Relaxed structures from a DFT study of Mg on Mo's site in free-standing monolayer 2H-MoTe2

They can include metastable forms and reference structures, such as a clean host or a free molecule. Learned potentials proposed many of the starting structures, and made any amorphous part.

A slab (MgMo35Te72, charge -1, net moment 1 μB), relaxed in r2SCAN+rVV10:
108
Lattice="21.2375 0 0 -10.6187 18.3922 0 0 0 20" pbc="T T F"
Te 3.523 2.034 8.227
Te 7.083 2.041 8.212
Te 10.622 2.046 8.207
Te 14.161 2.039 8.21
Te 17.727 2.028 8.24
Te 0.006 2.195 8.174
Te 5.309 5.114 8.211
Te 8.851 5.11 8.21
Te 12.393 5.109 8.211
Te 15.935 5.111 8.21
Te -1.778 5.183 8.17
Te 1.785 5.182 8.174
Te -3.54 8.193 8.202
Te 0.003 8.198 8.214
Te 3.545 8.194 8.202
Te 7.082 8.176 8.208
Te 10.621 8.178 8.211
Te 14.16 8.175 8.204
Te -5.294 11.229 8.202
Te -1.762 11.244 8.2
Te 1.765 11.244 8.203
Te 5.296 11.228 8.204
Te 8.847 11.244 8.211
Te 12.394 11.244 8.211
Te -7.02 14.26 8.17
Te -3.519 14.295 8.214
Te 0.001 14.299 8.203
Te 3.519 14.293 8.214
Te 7.021 14.258 8.176
Te 10.619 14.336 8.239
Te -8.714 17.298 8.174
Te -5.239 17.346 8.174
Te 5.239 17.343 8.175
Te 8.712 17.292 8.174
Te -1.751 17.365 8.201
Te 1.753 17.364 8.204
Mo 10.618 0.001 10.002
Mo 5.313 3.069 10.001
Mo 8.855 3.064 10.002
Mo 12.39 3.061 10.002
Mo 15.927 3.067 10.001
Mo -1.787 3.22 9.999
Mo 1.808 3.212 9.998
Mo 7.081 6.136 10.003
Mo 10.621 6.132 10.002
Mo 14.164 6.137 10.001
Mo -3.535 6.165 10.001
Mo 0.001 6.151 10.001
Mo 3.543 6.167 10.002
Mo -5.309 9.196 10.001
Mo -1.774 9.215 10.002
Mo 1.778 9.213 10.003
Mo 5.311 9.196 10.004
Mo 8.847 9.199 10.003
Mo 12.397 9.197 10.002
Mo -7.048 12.248 10.001
Mo -3.525 12.248 10.002
Mo 3.528 12.249 10.004
Mo 7.051 12.244 10.003
Mo 0 12.262 10.003
Mo 10.62 12.258 10.002
Mo -8.725 15.233 9.999
Mo 8.73 15.236 10.002
Mo -5.293 15.318 10
Mo -1.751 15.326 10.002
Mo 1.753 15.323 10.004
Mo 5.288 15.314 10.003
Mo 6.938 18.333 10.001
Mo -6.934 18.352 9.998
Mo -3.507 18.376 10.001
Mo 3.51 18.376 10.002
Mg 10.613 18.39 9.991
Te 3.52 2.032 11.77
Te 7.082 2.041 11.791
Te 10.622 2.046 11.798
Te 14.162 2.039 11.794
Te 17.729 2.029 11.762
Te 0.005 2.188 11.817
Te 5.308 5.112 11.793
Te 8.851 5.11 11.795
Te 12.394 5.109 11.792
Te 15.936 5.111 11.791
Te -1.778 5.182 11.83
Te 1.783 5.178 11.826
Te -3.541 8.193 11.801
Te 0.002 8.196 11.789
Te 3.544 8.192 11.804
Te 7.083 8.175 11.798
Te 10.622 8.178 11.793
Te 14.16 8.175 11.798
Te -5.294 11.229 11.8
Te -1.763 11.244 11.805
Te 1.764 11.243 11.804
Te 5.297 11.229 11.803
Te 8.847 11.244 11.795
Te 12.395 11.244 11.792
Te -7.021 14.262 11.83
Te -3.52 14.296 11.789
Te 0 14.299 11.804
Te 3.52 14.294 11.793
Te 7.023 14.258 11.829
Te 10.621 14.337 11.763
Te -8.72 17.302 11.818
Te -5.242 17.347 11.825
Te 5.24 17.344 11.829
Te 8.716 17.294 11.824
Te -1.752 17.365 11.804
Te 1.753 17.365 11.802

A slab (MgMo35Te72, charge -1, net moment 5 μB), relaxed in r2SCAN+rVV10:
108
Lattice="21.2375 0 0 -10.6187 18.3922 0 0 0 20" pbc="T T F"
Te -1.763 5.197 8.135
Te 1.77 5.201 8.132
Te -5.192 17.329 8.149
Te 7.09 2.044 8.206
Te 14.154 2.043 8.206
Te 10.622 2.052 8.203
Te 5.307 5.118 8.211
Te 8.85 5.118 8.212
Te 12.393 5.118 8.211
Te 15.937 5.116 8.212
Te -3.542 8.187 8.206
Te 0.002 8.201 8.216
Te 3.547 8.188 8.206
Te 7.087 8.185 8.201
Te 10.622 8.193 8.212
Te 14.156 8.184 8.2
Te -5.291 11.229 8.204
Te -1.759 11.239 8.195
Te 1.763 11.239 8.195
Te 5.294 11.228 8.204
Te 8.849 11.263 8.208
Te 12.393 11.263 8.208
Te -6.99 14.262 8.16
Te -3.499 14.284 8.207
Te 0.002 14.291 8.196
Te 3.503 14.284 8.207
Te 6.992 14.258 8.16
Te -8.659 17.319 8.167
Te 5.196 17.329 8.152
Te 8.658 17.311 8.165
Te -1.741 17.365 8.202
Te 1.745 17.364 8.202
Te 3.525 2.024 8.266
Te 17.719 2.023 8.264
Te 0.006 2.131 8.302
Te 10.621 14.383 8.273
Mo 10.622 0.008 10
Mo 5.34 3.08 10
Mo 8.857 3.066 10
Mo 12.387 3.067 10
Mo 15.906 3.077 10
Mo -1.796 3.287 10
Mo 1.803 3.295 10
Mo -3.512 6.147 10
Mo 0.004 6.147 10
Mo 3.519 6.148 10
Mo 10.622 6.144 10
Mo 14.166 6.149 10
Mo 7.076 6.15 10
Mo -1.776 9.216 10
Mo 1.78 9.216 10
Mo 5.317 9.194 10
Mo 8.844 9.214 10
Mo 12.4 9.214 10
Mo 15.925 9.194 10
Mo -3.514 12.243 10
Mo 3.518 12.244 10
Mo -7.045 12.259 10
Mo 0.002 12.255 10
Mo 7.048 12.256 10
Mo 10.621 12.269 10
Mo -8.658 15.261 9.999
Mo -5.254 15.311 10
Mo -1.741 15.318 10
Mo 1.746 15.318 10
Mo 5.259 15.309 10
Mo 8.66 15.256 9.999
Mg 10.617 18.13 9.999
Mo -6.864 18.292 9.999
Mo 6.872 18.295 10
Mo -3.499 18.378 10
Mo 3.501 18.377 10
Te 3.525 2.024 11.733
Te 17.719 2.023 11.736
Te 0.006 2.131 11.698
Te 10.621 14.383 11.726
Te 7.09 2.044 11.794
Te 14.154 2.043 11.794
Te 10.622 2.052 11.797
Te 5.307 5.117 11.789
Te 8.85 5.118 11.788
Te 12.393 5.118 11.788
Te 15.937 5.116 11.788
Te -3.542 8.187 11.794
Te 0.002 8.201 11.785
Te 3.547 8.188 11.794
Te 7.087 8.185 11.799
Te 10.622 8.193 11.788
Te 14.156 8.184 11.799
Te -5.291 11.229 11.795
Te -1.759 11.239 11.805
Te 1.763 11.239 11.805
Te 5.294 11.228 11.797
Te 8.849 11.263 11.792
Te 12.393 11.263 11.791
Te -6.99 14.262 11.839
Te -3.499 14.284 11.793
Te 0.002 14.291 11.804
Te 3.503 14.284 11.794
Te 6.993 14.258 11.84
Te -8.66 17.32 11.831
Te -5.192 17.329 11.85
Te 5.197 17.329 11.848
Te 8.661 17.313 11.833
Te -1.741 17.365 11.798
Te 1.745 17.364 11.799
Te -1.763 5.197 11.865
Te 1.771 5.2 11.868

A slab (MgMo35Te72, charge -1, net moment 3 μB), relaxed in HSE06:
108
Lattice="21.0747 0 0 -10.5374 18.2512 0 0 0 20" pbc="T T F"
Te 3.49 2.014 8.246
Te 7.026 2.022 8.217
Te 10.537 2.029 8.214
Te 14.049 2.022 8.217
Te 17.586 2.015 8.248
Te 0 2.192 8.179
Te -1.768 5.147 8.179
Te 1.768 5.147 8.178
Te 5.264 5.073 8.217
Te 8.78 5.069 8.217
Te 12.295 5.069 8.218
Te 15.81 5.073 8.218
Te -3.515 8.131 8.207
Te 0 8.136 8.219
Te 3.515 8.132 8.207
Te 7.026 8.111 8.213
Te 10.537 8.113 8.217
Te 14.049 8.111 8.213
Te -5.253 11.141 8.208
Te 5.253 11.141 8.207
Te -1.75 11.157 8.207
Te 1.75 11.157 8.207
Te 8.776 11.155 8.216
Te 12.299 11.155 8.217
Te -6.963 14.146 8.177
Te 6.964 14.147 8.177
Te -3.491 14.183 8.219
Te 0 14.188 8.207
Te 3.491 14.183 8.218
Te 10.538 14.222 8.248
Te -8.638 17.155 8.178
Te -5.195 17.208 8.179
Te -1.737 17.229 8.207
Te 1.738 17.23 8.207
Te 5.197 17.209 8.179
Te 8.642 17.157 8.179
Mg 0.001 0 9.991
Mo 10.537 -0.001 10.001
Mo 5.275 3.045 10
Mo 8.783 3.038 10.001
Mo 12.291 3.038 10.001
Mo 15.799 3.045 10.001
Mo -1.779 3.199 10
Mo 1.779 3.199 9.998
Mo -3.513 6.122 10.001
Mo 0 6.11 10
Mo 3.513 6.122 10
Mo 7.023 6.087 10.001
Mo 10.537 6.083 10.001
Mo 14.052 6.088 10.001
Mo -5.268 9.125 10.001
Mo -1.762 9.144 10.001
Mo 1.762 9.143 10.001
Mo 5.268 9.126 10.001
Mo 8.776 9.126 10.001
Mo 12.299 9.125 10.001
Mo -6.993 12.149 10.001
Mo 6.993 12.148 10
Mo -3.499 12.153 10.001
Mo 0 12.167 10.001
Mo 3.499 12.154 10.001
Mo 10.537 12.159 10
Mo -8.654 15.111 9.999
Mo 8.655 15.112 9.999
Mo -5.246 15.195 10
Mo -1.738 15.205 10.001
Mo 1.738 15.205 10.001
Mo 5.246 15.196 10
Mo -6.878 18.192 9.999
Mo -3.479 18.232 10.001
Mo 3.48 18.233 10.001
Mo 6.878 18.192 10
Te 3.488 2.014 11.752
Te 7.025 2.022 11.784
Te 10.537 2.028 11.789
Te 14.049 2.022 11.785
Te 17.587 2.014 11.753
Te 0 2.187 11.815
Te -1.768 5.146 11.822
Te 1.768 5.145 11.821
Te 5.264 5.073 11.784
Te 8.779 5.069 11.785
Te 12.295 5.069 11.785
Te 15.811 5.073 11.785
Te -3.515 8.131 11.795
Te 0 8.135 11.783
Te 3.515 8.131 11.795
Te 7.025 8.111 11.788
Te 10.537 8.113 11.785
Te 14.049 8.111 11.789
Te -5.253 11.141 11.794
Te 5.253 11.141 11.794
Te -1.75 11.157 11.795
Te 1.75 11.157 11.795
Te 8.776 11.156 11.785
Te 12.298 11.156 11.785
Te -6.965 14.147 11.823
Te 6.965 14.147 11.821
Te -3.492 14.183 11.783
Te 0 14.188 11.795
Te 3.492 14.183 11.783
Te 10.537 14.224 11.751
Te -8.644 17.158 11.815
Te -5.197 17.209 11.821
Te -1.738 17.23 11.795
Te 1.738 17.23 11.794
Te 5.197 17.209 11.822
Te 8.644 17.157 11.816

A slab (MgMo35Te72, charge -1, net moment 5 μB), relaxed in HSE06:
108
Lattice="21.0747 0 0 -10.5374 18.2512 0 0 0 20" pbc="T T F"
Te -1.753 5.166 8.135
Te 1.755 5.166 8.134
Te 7.035 2.025 8.213
Te 10.538 2.034 8.21
Te 14.041 2.025 8.214
Te 5.262 5.079 8.22
Te 8.779 5.077 8.22
Te 12.297 5.077 8.22
Te 15.814 5.078 8.221
Te -3.518 8.126 8.212
Te 0 8.139 8.225
Te 3.518 8.127 8.212
Te 7.03 8.12 8.207
Te 10.538 8.128 8.22
Te 14.045 8.12 8.207
Te -5.25 11.139 8.212
Te 5.25 11.139 8.212
Te -1.747 11.152 8.201
Te 1.747 11.152 8.202
Te 8.778 11.173 8.215
Te 12.298 11.174 8.215
Te -6.931 14.143 8.162
Te 6.93 14.141 8.162
Te -3.471 14.172 8.213
Te 0 14.18 8.204
Te 3.471 14.171 8.213
Te -8.578 17.171 8.17
Te -5.148 17.192 8.156
Te -1.728 17.229 8.209
Te 1.728 17.228 8.209
Te 5.149 17.191 8.157
Te 8.576 17.168 8.168
Te 3.498 2.006 8.276
Te 17.578 2.005 8.276
Te 0.001 2.12 8.332
Te 10.537 14.27 8.286
Mo 10.538 0.006 10
Mo 8.788 3.04 10
Mo 12.288 3.04 10
Mo 5.3 3.056 10
Mo 15.776 3.055 10
Mo -1.793 3.283 10
Mo 1.795 3.285 10
Mo -3.486 6.106 10
Mo 0.001 6.1 10
Mo 3.487 6.106 10
Mo 7.02 6.103 10
Mo 10.538 6.094 10
Mo 14.056 6.103 10
Mo -1.766 9.146 10
Mo 1.767 9.146 10
Mo 5.275 9.121 10
Mo 8.772 9.141 10
Mo 12.304 9.141 10
Mo 15.801 9.121 10
Mo -3.487 12.148 10
Mo 3.488 12.148 10
Mo -6.99 12.16 10
Mo 0 12.159 10
Mo 6.99 12.159 10
Mo 10.538 12.167 10
Mo -8.579 15.131 10
Mo 8.578 15.13 10
Mo -5.211 15.187 10
Mo -1.729 15.198 10
Mo 1.729 15.198 10
Mo 5.211 15.186 10
Mg 10.533 17.939 9.998
Mo -6.808 18.145 10
Mo 6.809 18.144 10
Mo -3.47 18.233 10
Mo 3.47 18.233 10
Te 3.498 2.006 11.724
Te 17.579 2.005 11.724
Te 0.002 2.121 11.668
Te 10.537 14.27 11.713
Te 7.035 2.025 11.787
Te 10.538 2.034 11.791
Te 14.041 2.025 11.787
Te 5.262 5.079 11.78
Te 8.779 5.077 11.781
Te 12.297 5.077 11.781
Te 15.814 5.078 11.78
Te -3.518 8.126 11.788
Te 0 8.139 11.776
Te 3.518 8.126 11.788
Te 7.031 8.12 11.793
Te 10.538 8.128 11.78
Te 14.045 8.12 11.793
Te -5.251 11.14 11.788
Te 5.251 11.139 11.789
Te -1.747 11.152 11.799
Te 1.747 11.152 11.799
Te 8.778 11.174 11.785
Te 12.298 11.174 11.785
Te -6.931 14.143 11.838
Te 6.931 14.142 11.838
Te -3.471 14.172 11.787
Te 0 14.18 11.797
Te 3.471 14.171 11.787
Te -8.58 17.171 11.827
Te -5.149 17.192 11.843
Te -1.728 17.229 11.792
Te 1.728 17.229 11.792
Te 5.149 17.191 11.843
Te 8.577 17.168 11.83
Te -1.753 5.166 11.866
Te 1.755 5.166 11.866

A slab (MgMo35Te72, charge -1, net moment 1 μB), relaxed in HSE06:
108
Lattice="21.0747 0 0 -10.5374 18.2512 0 0 0 20" pbc="T T F"
Te 3.496 2.018 8.238
Te 7.029 2.024 8.218
Te 10.539 2.029 8.214
Te 14.05 2.022 8.217
Te 17.588 2.013 8.248
Te 0.003 2.19 8.182
Te -1.767 5.147 8.177
Te 1.769 5.146 8.179
Te 5.267 5.076 8.217
Te 8.782 5.071 8.216
Te 12.297 5.069 8.217
Te 15.812 5.072 8.218
Te -3.515 8.131 8.207
Te 0 8.135 8.219
Te 3.515 8.132 8.205
Te 7.027 8.113 8.214
Te 10.539 8.114 8.217
Te 14.05 8.112 8.213
Te -5.253 11.141 8.207
Te 5.251 11.14 8.206
Te -1.751 11.157 8.207
Te 1.748 11.156 8.207
Te 8.776 11.157 8.216
Te 12.299 11.157 8.217
Te -6.963 14.148 8.176
Te 6.96 14.145 8.177
Te -3.492 14.184 8.22
Te -0.002 14.188 8.207
Te 3.488 14.181 8.217
Te 10.537 14.226 8.247
Te -8.638 17.159 8.181
Te -5.196 17.211 8.18
Te -1.737 17.23 8.206
Te 1.736 17.229 8.207
Te 5.192 17.207 8.178
Te 8.632 17.152 8.179
Mo 10.536 -0.002 10.001
Mo 5.275 3.046 10
Mo 8.786 3.041 10.001
Mo 12.293 3.038 10.001
Mo 15.801 3.043 10.001
Mo -1.778 3.202 9.999
Mo 1.795 3.195 9.998
Mo -3.51 6.122 10.001
Mo 0 6.107 10
Mo 3.515 6.124 10
Mo 7.026 6.089 10.001
Mo 10.539 6.085 10.001
Mo 14.053 6.088 10.001
Mo -5.268 9.126 10.001
Mo -1.762 9.143 10.001
Mo 1.762 9.142 10.001
Mo 5.266 9.125 10.001
Mo 8.778 9.127 10.001
Mo 12.299 9.126 10.001
Mo 6.99 12.146 10
Mo -6.992 12.15 10.001
Mo -3.5 12.154 10.001
Mo -0.002 12.167 10.001
Mo 3.498 12.153 10.001
Mo 10.537 12.162 10
Mo -8.653 15.11 9.999
Mo 8.652 15.109 9.998
Mo -5.248 15.197 10
Mo -1.739 15.207 10.001
Mo 1.736 15.204 10.001
Mo 5.241 15.194 9.999
Mo -6.873 18.208 9.999
Mo -3.476 18.233 10.001
Mo 3.477 18.232 10
Mo 6.872 18.19 9.999
Mg 10.531 18.245 9.992
Te 3.495 2.018 11.76
Te 7.028 2.024 11.784
Te 10.539 2.029 11.788
Te 14.05 2.021 11.785
Te 17.59 2.012 11.752
Te 0.003 2.185 11.812
Te -1.766 5.146 11.823
Te 1.769 5.144 11.82
Te 5.266 5.075 11.784
Te 8.782 5.071 11.786
Te 12.297 5.069 11.785
Te 15.812 5.072 11.784
Te -3.515 8.131 11.795
Te 0 8.134 11.782
Te 3.515 8.132 11.796
Te 7.026 8.113 11.788
Te 10.538 8.115 11.785
Te 14.05 8.112 11.789
Te -5.253 11.142 11.795
Te 5.251 11.14 11.794
Te -1.751 11.157 11.796
Te 1.749 11.156 11.795
Te 8.776 11.158 11.784
Te 12.298 11.158 11.784
Te -6.964 14.149 11.824
Te 6.961 14.145 11.82
Te -3.493 14.184 11.782
Te -0.002 14.188 11.795
Te 3.489 14.182 11.783
Te 10.536 14.227 11.751
Te -8.642 17.161 11.813
Te -5.198 17.211 11.82
Te -1.738 17.23 11.796
Te 1.736 17.229 11.795
Te 5.194 17.207 11.821
Te 8.634 17.152 11.815

A slab (MgMo35Te72, charge -2, net moment 2 μB), relaxed in r2SCAN+rVV10:
108
Lattice="21.2375 0 0 -10.6187 18.3922 0 0 0 20" pbc="T T F"
Te 3.546 2.045 8.211
Te 7.088 2.039 8.215
Te 10.627 2.043 8.209
Te 14.171 2.033 8.208
Te 0.014 2.18 8.176
Te 5.309 5.119 8.216
Te 8.854 5.112 8.207
Te 12.398 5.108 8.212
Te 15.942 5.104 8.212
Te -1.773 5.178 8.17
Te 1.787 5.165 8.191
Te -3.536 8.189 8.203
Te 0.004 8.194 8.212
Te 3.54 8.194 8.193
Te 7.082 8.18 8.208
Te 10.623 8.185 8.215
Te 14.162 8.176 8.204
Te -5.292 11.231 8.207
Te -1.763 11.241 8.196
Te 1.76 11.24 8.2
Te 5.289 11.224 8.203
Te 8.845 11.256 8.208
Te 12.393 11.255 8.21
Te 6.995 14.246 8.153
Te -7.008 14.26 8.156
Te -3.515 14.296 8.211
Te -0.002 14.294 8.2
Te 3.509 14.287 8.208
Te -8.719 17.308 8.17
Te 5.234 17.331 8.17
Te 8.712 17.28 8.18
Te -5.251 17.355 8.194
Te -1.749 17.361 8.193
Te 1.753 17.36 8.202
Te 17.749 2.018 8.252
Te 10.623 14.372 8.271
Mo 3.667 0.002 9.999
Mo 5.319 3.07 10
Mo 8.862 3.07 10
Mo 12.401 3.057 10
Mo 15.933 3.061 10
Mo -1.749 3.215 10.001
Mo 1.836 3.175 10
Mo 7.09 6.14 10
Mo 10.623 6.133 10
Mo 14.169 6.138 10
Mo -3.53 6.159 10
Mo -0.009 6.156 10
Mo 3.542 6.186 10
Mo -5.306 9.192 10
Mo -1.769 9.216 10
Mo 1.779 9.212 10
Mo 5.301 9.194 10
Mo 8.844 9.211 10
Mo 12.403 9.205 10
Mo -3.517 12.25 10
Mo 3.519 12.246 10
Mo 7.041 12.246 10
Mo -7.049 12.258 10
Mo -0.004 12.257 10
Mo 10.619 12.26 10
Mo 8.661 15.221 10
Mo -8.67 15.26 10
Mo -5.288 15.299 10
Mo -1.748 15.326 10
Mo 1.749 15.317 10
Mo 5.274 15.298 10
Mo 6.925 18.312 10
Mg -10.611 18.384 9.994
Mo -3.489 18.368 10
Mo -0.001 18.384 10
Mo 3.509 18.371 10
Te 17.749 2.018 11.749
Te 10.623 14.372 11.729
Te 3.545 2.044 11.788
Te 7.088 2.039 11.785
Te 10.626 2.043 11.791
Te 14.171 2.033 11.792
Te 0.014 2.174 11.82
Te 5.31 5.118 11.784
Te 8.854 5.112 11.793
Te 12.398 5.108 11.787
Te 15.941 5.104 11.788
Te -1.773 5.178 11.83
Te 1.787 5.164 11.809
Te -3.536 8.189 11.797
Te 0.004 8.194 11.789
Te 3.54 8.194 11.808
Te 7.082 8.18 11.792
Te 10.623 8.185 11.785
Te 14.162 8.176 11.796
Te -5.293 11.231 11.793
Te -1.763 11.241 11.804
Te 1.76 11.24 11.801
Te 5.289 11.224 11.797
Te 8.845 11.256 11.791
Te 12.393 11.255 11.79
Te 6.996 14.246 11.847
Te -7.009 14.261 11.844
Te -3.515 14.296 11.789
Te -0.002 14.295 11.8
Te 3.509 14.287 11.792
Te -8.725 17.311 11.825
Te 5.234 17.331 11.831
Te 8.715 17.281 11.818
Te -5.252 17.355 11.805
Te -1.749 17.361 11.807
Te 1.752 17.36 11.799

A slab (MgMo35Te72, charge -2, net moment 4 μB), relaxed in r2SCAN+rVV10:
108
Lattice="21.2375 0 0 -10.6187 18.3922 0 0 0 20" pbc="T T F"
Te 7.073 2.031 8.211
Te 10.62 2.041 8.206
Te 14.168 2.031 8.21
Te 0.003 2.203 8.176
Te 5.298 5.105 8.211
Te 8.845 5.104 8.214
Te 12.396 5.104 8.214
Te 15.943 5.105 8.211
Te -1.774 5.208 8.156
Te 1.778 5.209 8.155
Te -3.54 8.195 8.203
Te 0.001 8.211 8.209
Te 3.544 8.194 8.203
Te 7.081 8.172 8.206
Te 10.62 8.179 8.214
Te 14.16 8.172 8.205
Te -5.29 11.225 8.203
Te -1.759 11.243 8.197
Te 1.762 11.243 8.197
Te 5.293 11.225 8.203
Te 8.846 11.25 8.21
Te 12.395 11.25 8.211
Te -6.993 14.248 8.155
Te 6.996 14.248 8.155
Te -3.504 14.284 8.21
Te 0.002 14.293 8.197
Te 3.507 14.284 8.209
Te -8.708 17.288 8.176
Te -5.218 17.323 8.155
Te 5.221 17.324 8.156
Te 8.712 17.288 8.176
Te -1.748 17.359 8.203
Te 1.751 17.359 8.203
Te 3.488 2.011 8.272
Te 17.752 2.011 8.272
Te 10.62 14.364 8.273
Mg 0.003 -0.001 9.991
Mo 10.62 -0.002 10.001
Mo 5.319 3.068 10
Mo 8.85 3.053 10.001
Mo 12.391 3.053 10.001
Mo 15.922 3.068 10
Mo -1.756 3.274 10
Mo 1.76 3.275 9.999
Mo 7.071 6.134 10.001
Mo 10.62 6.129 10.001
Mo 14.169 6.134 10.001
Mo -3.531 6.167 10.001
Mo 0.002 6.179 10
Mo 3.535 6.167 10.001
Mo -5.308 9.194 10.001
Mo -1.772 9.221 10.001
Mo 1.775 9.221 10.001
Mo 5.311 9.194 10.001
Mo 8.841 9.2 10.001
Mo 12.4 9.2 10
Mo -7.041 12.248 10
Mo -3.516 12.242 10.001
Mo 3.52 12.243 10.001
Mo 7.044 12.246 10
Mo 10.62 12.25 10
Mo 0.001 12.259 10.001
Mo -8.658 15.229 9.999
Mo 8.661 15.229 9.999
Mo -5.266 15.3 10
Mo -1.743 15.316 10.001
Mo 1.746 15.315 10.001
Mo 5.268 15.3 10
Mo -6.9 18.275 9.999
Mo 6.905 18.275 10
Mo -3.508 18.364 10.001
Mo 3.511 18.365 10.001
Te 3.487 2.011 11.727
Te 17.752 2.011 11.727
Te 10.62 14.365 11.726
Te 7.072 2.031 11.79
Te 10.62 2.042 11.796
Te 14.168 2.031 11.791
Te 0.002 2.198 11.818
Te 5.298 5.105 11.791
Te 8.845 5.104 11.787
Te 12.396 5.104 11.787
Te 15.943 5.105 11.79
Te -1.774 5.207 11.844
Te 1.777 5.207 11.845
Te -3.54 8.194 11.798
Te 0.001 8.211 11.792
Te 3.544 8.194 11.798
Te 7.081 8.172 11.796
Te 10.621 8.179 11.787
Te 14.16 8.172 11.796
Te -5.29 11.225 11.798
Te -1.759 11.243 11.805
Te 1.763 11.243 11.805
Te 5.294 11.225 11.798
Te 8.846 11.25 11.791
Te 12.395 11.25 11.79
Te -6.994 14.249 11.845
Te 6.997 14.248 11.845
Te -3.505 14.284 11.792
Te 0.001 14.293 11.805
Te 3.508 14.284 11.792
Te -8.714 17.291 11.816
Te -5.219 17.324 11.845
Te 5.222 17.324 11.844
Te 8.716 17.29 11.819
Te -1.748 17.36 11.798
Te 1.751 17.359 11.798

A slab (MgMo35Te72, charge -2), relaxed in r2SCAN+rVV10:
108
Lattice="21.2375 0 0 -10.6187 18.3922 0 0 0 20" pbc="T T F"
Te 7.096 2.036 8.212
Te 10.635 2.038 8.207
Te 14.192 2.025 8.21
Te 3.555 2.052 8.195
Te 0.02 2.204 8.153
Te 5.314 5.113 8.216
Te 8.861 5.105 8.207
Te 12.412 5.097 8.216
Te 15.962 5.092 8.21
Te -1.762 5.197 8.15
Te 1.785 5.161 8.195
Te -3.533 8.194 8.21
Te 0.009 8.204 8.21
Te 3.545 8.193 8.196
Te 7.084 8.173 8.21
Te 10.629 8.168 8.208
Te 14.173 8.166 8.206
Te -5.296 11.24 8.197
Te 1.763 11.246 8.203
Te 5.297 11.228 8.197
Te 8.849 11.236 8.215
Te 12.405 11.231 8.212
Te -1.768 11.252 8.199
Te -7.072 14.29 8.198
Te -3.542 14.308 8.214
Te -0.008 14.3 8.2
Te 3.52 14.285 8.21
Te 7.043 14.268 8.196
Te 10.62 14.29 8.195
Te -8.802 17.344 8.168
Te 5.238 17.323 8.151
Te 8.722 17.276 8.154
Te -5.292 17.375 8.198
Te -1.762 17.361 8.197
Te 1.758 17.358 8.21
Te 17.796 1.989 8.287
Mo 3.604 0.024 9.996
Mg 21.172 0.04 9.973
Mo 12.412 3.043 10
Mo 5.324 3.059 9.998
Mo 8.87 3.064 10
Mo 15.952 3.053 10.001
Mo 1.875 3.16 9.995
Mo -1.707 3.269 10.001
Mo 7.093 6.131 10
Mo 10.632 6.124 10
Mo 14.191 6.124 10
Mo -3.513 6.151 10
Mo -0.014 6.164 10
Mo 3.544 6.177 10
Mo -5.305 9.206 10
Mo -1.763 9.224 10
Mo 1.782 9.214 10.001
Mo 5.306 9.199 10.001
Mo 8.857 9.187 10
Mo 12.402 9.181 9.999
Mo -7.046 12.247 10
Mo 3.531 12.245 10.001
Mo 7.043 12.236 10
Mo -3.532 12.256 10
Mo -0.006 12.266 10.001
Mo 10.633 12.254 9.998
Mo 8.822 15.19 9.995
Mo -5.314 15.331 9.999
Mo -1.761 15.326 10
Mo 1.751 15.31 10
Mo 5.275 15.324 10
Mo 12.402 15.26 9.996
Mo 6.937 18.239 10.001
Mo -3.508 18.374 10
Mo -0.005 18.386 10
Mo 3.537 18.362 10
Te 17.795 1.989 11.716
Te 7.095 2.037 11.787
Te 10.635 2.038 11.793
Te 14.191 2.025 11.79
Te 3.552 2.051 11.799
Te 0.019 2.191 11.829
Te 5.314 5.111 11.783
Te 8.861 5.105 11.792
Te 12.412 5.097 11.783
Te 15.962 5.092 11.79
Te -1.763 5.198 11.85
Te 1.784 5.156 11.802
Te -3.534 8.194 11.79
Te 0.009 8.203 11.79
Te 3.545 8.192 11.805
Te 7.085 8.173 11.79
Te 10.63 8.168 11.792
Te 14.173 8.166 11.793
Te -5.297 11.24 11.802
Te 1.763 11.246 11.798
Te 5.298 11.229 11.804
Te 8.85 11.237 11.784
Te 12.404 11.232 11.787
Te -1.768 11.252 11.802
Te -7.075 14.292 11.799
Te -3.543 14.309 11.785
Te -0.008 14.301 11.801
Te 3.521 14.286 11.791
Te 7.048 14.271 11.801
Te 10.62 14.293 11.798
Te 5.238 17.323 11.849
Te 8.733 17.283 11.829
Te -8.82 17.355 11.807
Te -5.295 17.376 11.798
Te -1.763 17.362 11.803
Te 1.758 17.358 11.79
